Relaxed structures: Fm-3m PbS(111) on Cmc21 K2Se3(110)

6 cells of PbS(111) on 2 of K2Se3(110), with [1-21] along [001]; the film is strained by +4.1% and +2.0% in the plane and −3.6% along its normal. The learned potential PET-MAD placed the film on the substrate, for up to three pairs of terminations. DFT then relaxed up to 6 Å on each side of the interface, with the rest of the substrate held and the rest of the film rigid, and the same atoms of each slab alone.

The interface (32 K, 42 Pb, 42 S and 48 Se atoms), relaxed in r2SCAN+rVV10:
164
Lattice="0 7.5783 0 -12.8645 0 0 0 0 61.44" pbc="T T F"
Se -10.46 0.722 6.88
Se -4.027 0.722 6.88
K -7.274 0.115 7.114
K -0.841 0.115 7.114
Se -11.609 2.325 8.188
Se -5.177 2.325 8.188
Se -7.545 4.904 8.964
Se -1.113 4.904 8.964
K -10.81 5.759 9.004
K -4.378 5.759 9.004
Se -12.326 1.137 10.13
Se -5.894 1.137 10.13
K -9.071 2.065 10.144
K -2.639 2.065 10.144
Se -8.132 6.288 10.825
Se -1.699 6.288 10.825
Se -9.687 4.923 12.047
Se -3.255 4.923 12.047
K -12.861 3.771 12.128
K -6.429 3.771 12.128
K -11.476 7.56 13.147
K -5.044 7.56 13.147
Se -8.217 1.134 13.228
Se -1.785 1.134 13.228
Se -9.751 2.54 14.417
Se -3.319 2.54 14.417
K -8.824 5.898 15.099
K -2.392 5.898 15.099
Se -11.995 4.923 15.182
Se -5.563 4.923 15.182
Se -10.43 1.134 16.235
Se -3.998 1.134 16.235
K -7.169 2.109 16.317
K -0.737 2.109 16.317
Se -12.673 6.329 17
Se -6.241 6.329 17
Se -7.775 4.923 18.189
Se -1.343 4.923 18.189
K -10.949 3.771 18.27
K -4.517 3.771 18.27
K -9.564 7.56 19.289
K -3.132 7.56 19.289
Se -12.737 1.134 19.37
Se -6.305 1.134 19.37
Se -7.839 2.54 20.558
Se -1.407 2.54 20.558
K -6.912 5.898 21.241
K -0.479 5.898 21.241
Se -10.083 4.923 21.324
Se -3.651 4.923 21.324
Se -8.518 1.134 22.376
Se -2.086 1.134 22.376
K -11.689 2.109 22.459
K -5.257 2.109 22.459
Se -10.761 6.329 23.142
Se -4.329 6.329 23.142
Se -12.296 4.923 24.33
Se -5.863 4.923 24.33
K -9.037 3.771 24.411
K -2.604 3.771 24.411
K -7.605 0.036 25.427
K -1.167 0.021 25.413
Se -10.811 1.116 25.571
Se -4.424 1.166 25.59
Se -12.327 2.535 26.788
Se -5.912 2.585 26.826
Se -1.679 4.879 27.234
K -4.975 5.95 27.435
Se -8.166 5.045 27.464
K -11.467 5.856 27.453
K -9.62 2.107 28.532
K -3.175 2.183 28.539
Se -0.04 1.154 28.678
Se -6.414 1.278 28.807
Se -2.219 6.261 29.069
Se -8.953 6.209 29.389
Se -3.676 4.924 30.405
Se -10.349 4.637 30.49
K -6.871 4.178 30.708
K -0.665 3.934 31.16
Pb -11.427 0.101 31.698
Pb -2.947 0.166 31.857
Pb -7.047 0.393 31.865
S -11.488 2.422 33.146
S -0.754 6.598 33.084
S -9.151 6.772 33.205
S -2.819 2.506 33.305
S -5.038 6.718 33.305
S -7.094 2.598 33.351
Pb -9.329 1.511 34.823
Pb -0.69 1.472 34.828
Pb -4.949 1.533 34.942
Pb -11.395 5.235 34.901
Pb -2.856 5.19 34.911
Pb -7.176 5.315 34.968
S -0.665 4.041 36.48
S -9.309 4.088 36.528
S -11.406 7.569 36.529
S -2.834 0.017 36.574
S -7.151 0.1 36.588
S -4.975 4.08 36.557
Pb -11.419 2.682 38.2
Pb -7.13 2.682 38.2
Pb -2.842 2.682 38.2
Pb -9.274 6.471 38.2
Pb -4.986 6.471 38.2
Pb -0.698 6.471 38.2
S -9.274 1.419 39.855
S -4.986 1.419 39.855
S -0.698 1.419 39.855
S -11.419 5.208 39.855
S -7.13 5.208 39.855
S -2.842 5.208 39.855
Pb -11.419 0.156 41.51
Pb -7.13 0.156 41.51
Pb -2.842 0.156 41.51
Pb -9.274 3.945 41.51
Pb -4.986 3.945 41.51
Pb -0.698 3.945 41.51
S -11.419 2.682 43.164
S -7.13 2.682 43.164
S -2.842 2.682 43.164
S -9.274 6.471 43.164
S -4.986 6.471 43.164
S -0.698 6.471 43.164
Pb -9.274 1.419 44.819
Pb -4.986 1.419 44.819
Pb -0.698 1.419 44.819
Pb -11.419 5.208 44.819
Pb -7.13 5.208 44.819
Pb -2.842 5.208 44.819
S -11.419 0.156 46.474
S -7.13 0.156 46.474
S -2.842 0.156 46.474
S -9.274 3.945 46.474
S -4.986 3.945 46.474
S -0.698 3.945 46.474
Pb -11.419 2.682 48.129
Pb -7.13 2.682 48.129
Pb -2.842 2.682 48.129
Pb -9.274 6.471 48.129
Pb -4.986 6.471 48.129
Pb -0.698 6.471 48.129
S -9.274 1.268 49.845
S -4.986 1.268 49.845
S -0.698 1.268 49.845
S -11.418 5.335 49.771
S -7.13 5.335 49.771
S -2.842 5.335 49.771
Pb -11.416 0.102 51.458
Pb -7.128 0.102 51.458
Pb -2.84 0.102 51.458
Pb -9.275 3.859 51.455
Pb -4.987 3.859 51.455
Pb -0.699 3.859 51.455
S -11.416 2.844 53.045
S -7.128 2.844 53.045
S -2.84 2.844 53.045
S -9.278 6.162 53.216
S -4.99 6.162 53.216
S -0.702 6.162 53.216
Pb -11.421 4.986 54.531
Pb -7.133 4.986 54.531
Pb -2.844 4.986 54.531

The strained slab of Fm-3m PbS(111) alone (42 Pb and 42 S atoms), relaxed in r2SCAN+rVV10:
84
Lattice="0 7.5783 0 -12.8645 0 0 0 0 35.84" pbc="T T F"
Pb -11.425 0.37 6.603
Pb -7.136 0.367 6.603
Pb -2.848 0.37 6.601
S -9.282 6.753 7.895
S -4.991 6.753 7.895
S -0.705 6.753 7.895
S -11.426 2.539 8.053
S -7.137 2.536 8.054
S -2.848 2.538 8.052
Pb -9.282 1.528 9.633
Pb -4.992 1.528 9.632
Pb -0.705 1.529 9.633
Pb -11.425 5.283 9.665
Pb -7.135 5.283 9.664
Pb -2.847 5.282 9.665
S -11.425 0.035 11.321
S -7.137 0.035 11.32
S -2.848 0.034 11.321
S -9.28 4.089 11.256
S -4.993 4.089 11.257
S -0.704 4.089 11.258
Pb -11.425 2.686 12.956
Pb -7.137 2.686 12.956
Pb -2.849 2.686 12.956
Pb -9.281 6.475 12.956
Pb -4.993 6.475 12.956
Pb -0.705 6.475 12.956
S -9.281 1.423 14.611
S -4.993 1.423 14.611
S -0.705 1.423 14.611
S -11.425 5.212 14.611
S -7.137 5.212 14.611
S -2.849 5.212 14.611
Pb -11.425 0.16 16.266
Pb -7.137 0.16 16.266
Pb -2.849 0.16 16.266
Pb -9.281 3.949 16.266
Pb -4.993 3.949 16.266
Pb -0.705 3.949 16.266
S -11.425 2.686 17.92
S -7.137 2.686 17.92
S -2.849 2.686 17.92
S -9.281 6.475 17.92
S -4.993 6.475 17.92
S -0.705 6.475 17.92
Pb -9.281 1.423 19.575
Pb -4.993 1.423 19.575
Pb -0.705 1.423 19.575
Pb -11.425 5.212 19.575
Pb -7.137 5.212 19.575
Pb -2.849 5.212 19.575
S -11.425 0.16 21.23
S -7.137 0.16 21.23
S -2.849 0.16 21.23
S -9.281 3.949 21.23
S -4.993 3.949 21.23
S -0.705 3.949 21.23
Pb -11.425 2.686 22.885
Pb -7.137 2.686 22.885
Pb -2.849 2.686 22.885
Pb -9.281 6.475 22.885
Pb -4.993 6.475 22.885
Pb -0.705 6.475 22.885
S -11.425 5.339 24.527
S -7.136 5.339 24.527
S -2.848 5.339 24.527
S -9.28 1.272 24.602
S -4.992 1.272 24.602
S -0.704 1.272 24.602
Pb -11.423 0.106 26.214
Pb -7.135 0.106 26.214
Pb -2.846 0.106 26.214
Pb -9.281 3.863 26.211
Pb -4.993 3.863 26.211
Pb -0.705 3.863 26.211
S -11.423 2.848 27.801
S -7.135 2.848 27.801
S -2.846 2.848 27.801
S -9.284 6.166 27.972
S -4.996 6.166 27.972
S -0.708 6.166 27.972
Pb -11.427 4.99 29.287
Pb -7.139 4.99 29.287
Pb -2.851 4.99 29.287
